Relaxed crystal structures

HfTe5 (P21/m), relaxed in vdW-DF3-opt2:
{"group": "P2_1/m", "cell": {"a": 13.812, "b": 3.964, "c": 9.041, "beta": 117.96}, "sites": [["Hf", "2e", 0.2186, 0.25, 0.8951], ["Te", "2e", 0.304, 0.75, 0.1746], ["Te", "2e", 0.0901, 0.25, 0.0813], ["Te", "2e", 0.4603, 0.25, 0.08], ["Te", "2e", 0.0532, 0.75, 0.6974], ["Te", "2e", 0.2494, 0.75, 0.6787]]}

HfTe5 (Pmmn), relaxed in vdW-DF3-opt2:
{"group": "Pmmn", "origin": 2, "cell": {"a": 3.986, "b": 13.685, "c": 7.58}, "sites": [["Hf", "2a", 0.25, 0.25, 0.8706], ["Te", "2b", 0.25, 0.75, 0.837], ["Te", "4e", 0.25, 0.0665, 0.0791], ["Te", "4e", 0.25, 0.8526, 0.3458]]}

HfPo2Te3 (Cmcm), relaxed in vdW-DF3-opt2:
{"group": "Cmcm", "cell": {"a": 4.007, "b": 14.452, "c": 14.347}, "sites": [["Hf", "4c", 0, 0.1899, 0.25], ["Te", "4c", 0, 0.8417, 0.25], ["Po", "8f", 0, 0.2993, 0.0653], ["Te", "8f", 0, 0.4231, 0.6519]]}

HfSiTe3 (R-3), relaxed in vdW-DF3-opt2:
{"group": "R-3", "cell": {"a": 6.929, "c": 20.811}, "sites": [["Hf", "6c", 0, 0, 0.3338], ["Si", "6c", 0, 0, 0.0557], ["Te", "18f", 0.3546, 0.0011, 0.0898]]}

PtHfTe4 (P21/m), relaxed in vdW-DF3-opt2:
{"group": "P2_1/m", "cell": {"a": 13.063, "b": 3.977, "c": 6.434, "beta": 88.7}, "sites": [["Hf", "2e", 0.141, 0.25, 0.9889], ["Pt", "2e", 0.3679, 0.75, -0.0063], ["Te", "2e", 0.3059, 0.25, 0.2624], ["Te", "2e", 0.5386, 0.75, 0.2215], ["Te", "2e", 0.786, 0.25, 0.2997], ["Te", "2e", 0.0463, 0.75, 0.2554]]}

HfTe4 (P21/m), relaxed in vdW-DF3-opt2:
{"group": "P2_1/m", "cell": {"a": 9.941, "b": 3.965, "c": 8.351, "beta": 100.01}, "sites": [["Hf", "2e", 0.3111, 0.25, 0.8268], ["Te", "2e", 0.3795, 0.75, 0.0894], ["Te", "2e", 0.1077, 0.25, 0.0579], ["Te", "2e", 0.116, 0.75, 0.6654], ["Te", "2e", 0.3777, 0.75, 0.5888]]}

HfTe5 (Cmcm), relaxed in vdW-DF3-opt2:
{"group": "Cmcm", "cell": {"a": 13.793, "b": 17.055, "c": 3.968}, "sites": [["Hf", "4c", 0, 0.1993, 0.25], ["Te", "4c", 0, 0.6701, 0.25], ["Te", "8g", 0.1847, 0.2872, 0.25], ["Te", "8g", 0.1014, 0.8975, 0.25]]}

HfWTe2 (P21/m), relaxed in vdW-DF3-opt2:
{"group": "P2_1/m", "cell": {"a": 5.908, "b": 3.463, "c": 9.922, "beta": 102.23}, "sites": [["W", "2e", 0.1003, 0.25, 0.0962], ["Hf", "2e", 0.6322, 0.75, 0.1144], ["Te", "2e", 0.3426, 0.75, 0.3042], ["Te", "2e", 0.8674, 0.25, 0.3233]]}
